Relaxed surfaces of TiPtZn2 (Fm-3m)

Miller indices refer to the conventional cell with roughly a = 6.0 Å. A slab's termination, or an adsorbate's site, needn't be the most stable one. Unless it was free, the lattice is the bulk crystal's, which may come from another functional.

A (100) slab (10 Pt, 10 Ti and 20 Zn atoms), relaxed in LDA with the first 20 atoms held:
40
Lattice="4.2585 0 0 0 8.517 0 0 0 29.7561" pbc="T T F"
Zn 2.129 0 11.867
Zn 0 2.129 11.867
Zn 2.129 4.259 11.867
Zn 0 6.388 11.867
Ti 0 0 13.372
Pt 2.129 2.129 13.372
Ti 0 4.259 13.372
Pt 2.129 6.388 13.372
Zn 2.129 0 14.878
Zn 0 2.129 14.878
Zn 2.129 4.259 14.878
Zn 0 6.388 14.878
Pt 0 0 16.384
Ti 2.129 2.129 16.384
Pt 0 4.259 16.384
Ti 2.129 6.388 16.384
Zn 2.129 0 17.889
Zn 0 2.129 17.889
Zn 2.129 4.259 17.889
Zn 0 6.388 17.889
Zn 2.129 1.234 7.715
Pt 2.129 6.956 7.733
Ti 0 8.264 8.094
Zn 0 5.615 8.339
Zn 0 2.328 8.59
Zn 2.129 4.274 8.848
Ti 2.129 6.712 10.084
Ti 2.129 2.004 10.232
Pt 0 4.182 10.424
Pt 0 0 10.46
Pt 2.129 2.129 19.296
Pt 2.129 6.312 19.332
Ti 0 4.134 19.526
Ti 0 0.325 19.674
Zn 0 6.404 20.909
Zn 2.129 4.458 21.166
Zn 2.129 7.746 21.416
Ti 2.129 1.878 21.662
Pt 0 0.57 22.024
Zn 0 3.364 22.042

A (100) slab (5 Pt, 5 Ti and 10 Zn atoms), relaxed in LDA with the first 8 atoms held:
20
Lattice="4.2585 0 0 0 4.2585 0 0 0 28.2505" pbc="T T F"
Ti 0 0 11.867
Pt 2.129 2.129 11.867
Zn 2.129 0 13.372
Zn 0 2.129 13.372
Pt 0 0 14.878
Ti 2.129 2.129 14.878
Zn 2.129 0 16.384
Zn 0 2.129 16.384
Zn 2.129 0 7.354
Zn 0 2.129 7.354
Pt 0 0 8.891
Ti 2.129 2.129 8.888
Zn 2.129 0 10.379
Zn 0 2.129 10.379
Pt 2.129 2.129 17.85
Ti 0 0 17.917
Zn 2.129 0 19.388
Zn 0 2.129 19.388
Pt 0 0 20.672
Ti 2.129 2.129 20.931

A (211) slab (9 Pt, 9 Ti and 18 Zn atoms), relaxed in LDA with the first 12 atoms held:
36
Lattice="4.2585 0 0 0 10.4312 0 0 0 24.5346" pbc="T T F"
Ti 2.129 0 11.038
Zn 2.129 2.608 11.038
Pt 2.129 5.216 11.038
Zn 2.129 7.823 11.038
Pt 0 1.739 12.267
Zn 0 4.346 12.267
Ti 0 6.954 12.267
Zn 0 9.562 12.267
Zn 2.129 0.869 13.497
Ti 2.129 3.477 13.497
Zn 2.129 6.085 13.497
Pt 2.129 8.693 13.497
Zn 0 2.449 7.36
Zn 0 7.64 7.52
Zn 2.129 3.657 7.691
Pt 0 5.068 7.694
Ti 0 10.296 7.698
Pt 2.129 1.189 8.367
Ti 2.129 6.267 8.411
Zn 2.129 8.965 8.405
Ti 0 3.742 9.748
Zn 0 1.084 9.876
Zn 0 6.327 9.906
Pt 0 8.868 9.915
Pt 0 5.04 14.619
Zn 0 7.581 14.629
Zn 0 2.393 14.659
Ti 0 10.166 14.786
Zn 2.129 4.943 16.13
Ti 2.129 7.642 16.124
Pt 2.129 2.288 16.167
Ti 0 3.612 16.837
Pt 0 8.841 16.841
Zn 2.129 10.251 16.844
Zn 0 6.268 17.014
Zn 0 1.028 17.175

A (311) slab (14 Pt, 14 Ti and 28 Zn atoms), relaxed in LDA with the first 22 atoms held:
56
Lattice="7.376 0 0 2.4587 8.1544 0 0 0 27.4109" pbc="T T F"
Zn 6.147 2.595 11.436
Zn 7.376 6.672 11.436
Pt 3.688 3.336 11.89
Pt 4.917 7.413 11.89
Zn 0 0 12.344
Zn 1.229 4.077 12.344
Ti 4.917 0.741 12.798
Ti 6.147 4.819 12.798
Zn 2.459 1.483 13.251
Zn 3.688 5.56 13.251
Pt 7.376 2.224 13.705
Pt 8.605 6.301 13.705
Zn 4.917 2.965 14.159
Zn 6.147 7.042 14.159
Ti 2.459 3.707 14.613
Ti 3.688 7.784 14.613
Zn 6.147 0.371 15.067
Zn 7.376 4.448 15.067
Pt 3.688 1.112 15.521
Pt 4.917 5.189 15.521
Zn 1.229 1.853 15.975
Zn 2.459 5.93 15.975
Ti 2.815 8.078 7.669
Zn 4.928 0.81 7.842
Zn 6.053 4.79 7.941
Zn 1.837 3.88 8.42
Zn 8.279 6.342 8.396
Pt 2.342 1.381 8.468
Zn 6.945 2.393 8.509
Pt 3.611 5.731 8.47
Ti 4.307 3.138 9.047
Ti 5.843 7.17 9.007
Zn 3.569 7.826 9.959
Pt 6.127 0.347 10.102
Pt 7.371 4.463 10.16
Zn 3.735 1.097 10.594
Zn 4.946 5.193 10.58
Ti 1.312 2.159 10.655
Ti 2.346 5.641 10.661
Ti 7.489 6.961 16.75
Ti 6.064 2.289 16.756
Zn 3.641 3.351 16.817
Zn 4.889 7.41 16.831
Pt 1.249 4.101 17.309
Pt 2.463 8.14 17.251
Zn 6.266 4.776 17.452
Ti 3.069 1.31 18.364
Ti 3.991 5.433 18.403
Zn 7.807 2.055 18.902
Pt 5.034 3.067 18.943
Pt 6.223 6.871 18.941
Zn 5.539 0.568 18.991
Zn 8.932 6.26 19.015
Zn 3.782 7.812 19.469
Zn 2.448 3.638 19.569
Ti 7.019 4.524 19.741

A (110) slab (7 Pt, 7 Ti and 14 Zn atoms), relaxed in LDA with the first 12 atoms held:
28
Lattice="4.2585 0 0 0 6.0225 0 0 0 27.4755" pbc="T T F"
Ti 0 0 11.609
Zn 2.129 1.506 11.609
Pt 0 3.011 11.609
Zn 2.129 4.517 11.609
Pt 2.129 0 13.738
Zn 0 1.506 13.738
Ti 2.129 3.011 13.738
Zn 0 4.517 13.738
Ti 0 0 15.867
Zn 2.129 1.506 15.867
Pt 0 3.011 15.867
Zn 2.129 4.517 15.867
Zn 2.129 1.495 7.033
Zn 2.129 4.528 7.033
Ti 0 0 7.475
Pt 0 3.011 7.543
Ti 2.129 3.011 9.203
Pt 2.129 0 9.485
Zn 0 1.487 9.561
Zn 0 4.535 9.561
Zn 0 1.487 17.914
Zn 0 4.535 17.914
Pt 2.129 0 17.99
Ti 2.129 3.011 18.272
Pt 0 3.011 19.932
Ti 0 0 20
Zn 2.129 1.495 20.442
Zn 2.129 4.528 20.442
